Relaxed surfaces of VRb3Se4 (I-43m)

Miller indices refer to the conventional cell with roughly a = 8.2 Å. A slab's termination, or an adsorbate's site, needn't be the most stable one. Unless it was free, the lattice is the bulk crystal's, which may come from another functional.

A (110) slab with H added as an adsorbate (1 H, 6 Rb, 8 Se and 2 V atoms, net moment 1 μB), relaxed in r2SCAN with the first 9 atoms held:
17
Lattice="7.1433 0 0 -2.3811 6.7347 0 0 0 27.5649" pbc="T T F"
Rb 4.45 1.046 7.137
Se 1.429 2.375 7.735
Se 4.596 3.245 9.533
V 2.317 3.371 9.587
Se 1.702 5.584 9.67
Rb -2.044 6.522 9.685
Se 1.617 2.287 11.487
Rb 4.762 1.684 12.532
Rb 0 5.051 12.532
Se 3.905 5.446 13.437
Rb 2.148 3.127 15.077
V 4.583 6.216 15.52
Se -0.218 6.531 15.502
Se 6.266 1.825 15.798
H 4.831 1.66 16.074
Se 3.833 5.05 17.352
Rb -0.006 4.535 18.063

A (110) slab (6 Rb, 8 Se and 2 V atoms), relaxed in r2SCAN with the first 9 atoms held:
16
Lattice="7.1433 0 0 -2.3811 6.7347 0 0 0 27.5649" pbc="T T F"
Rb 4.45 1.046 7.137
Se 1.429 2.375 7.735
Se 4.596 3.245 9.533
V 2.317 3.371 9.587
Se 1.702 5.584 9.67
Rb -2.044 6.522 9.685
Se 1.617 2.287 11.487
Rb 4.762 1.684 12.532
Rb 0 5.051 12.532
Se 3.937 5.657 13.576
Se -0.712 2.209 15.407
Rb 2.695 3.134 15.382
Se -0.212 6.594 15.532
V 4.653 6.728 15.478
Se 3.767 5.732 17.33
Rb -0.355 4.407 17.939
